Computed properties of BeZn2Hg2Te5 (P1)

This crystal was modelled from BeCd4Te5 (I-4; itself a constructed crystal) by replacing Cd by Zn, then replacing 50% of the Zn by Hg in an ordered pattern.

The geometry is from HSE06 (VASP, 450 eV cutoff). Values from r2SCAN (VASP) and the machine-learned potential SevenNet-l3i5 follow a separate relaxation.

Computing times, on virtual CPUs of a shared Intel Xeon server
Method | k-points | One run
HSE06 (VASP) | 2×2×2 | 4.9 min on 6 CPUs
r2SCAN (VASP) | 5×5×5 | 5.6 min on 16 CPUs
rSCAN (VASP) | 5×5×5 | 10 min on 8 CPUs
OFR2 (VASP) | 5×5×5 | 4 min on 8 CPUs
HSEsol (VASP) | 3×3×3 | 8.8 min on 16 CPUs
SevenNet-l3i5 | n/a | under 1 s on 1 CPU
One run is the wall time to compute the 10-atom cell from scratch, at fixed geometry with those k-points, plus any analysis of its bands, orbitals and charges, which differs between methods. Semilocal runs correct the energies, forces and stresses of HSE06 (VASP) for a coarse k-mesh, and a single run's time leaves them out.

Spin-orbit coupling is left out of the properties listed below, though the crystal holds Hg and Te. The HSE06 k-mesh is coarse, which can put its gap about 0.1 eV off.

Triclinic, P1 (No. 1), with a = 6.208 Å, b = 7.573 Å, c = 7.589 Å, α = 80.3°, β = 65.9°, γ = 65.8°
Be (0.003, 0.998, 0.994)
Zn (0.399, 0.397, 0.806), (0.790, 0.807, 0.609)
Hg (0.208, 0.190, 0.399), (0.601, 0.609, 0.191)
Te (0.738, 0.509, 0.516), (0.110, 0.903, 0.283), (0.976, 0.720, 0.888), (0.333, 0.094, 0.732), (0.592, 0.273, 0.080)

Property | HSE06 | r2SCAN | SevenNet-l3i5
Band gap (eV) | 1.56 | 1.13 | n/a
Formation energy (eV/atom) | −0.440 | −0.384 | −0.326
Volume per atom (Å³) | 29.71 | 29.68 | 30.81
Bulk modulus (GPa) | n/a | n/a | 42

In HSE06 the gap is direct; the valence edge is mainly Te p; the conduction edge is mainly Te s and Hg s. Local-orbital LDA in the program GPAW disagrees on the band gap, giving 0.55 eV. LDA in the program GPAW disagrees on the band gap, giving 0.58 eV.

At 0 K, SevenNet-l3i5 finds no imaginary vibration in a supercell of 80 atoms. Its HSE06 energy of mixing from BeZn4Te5 and BeHg4Te5 in the I-4 structure is +4 meV/atom.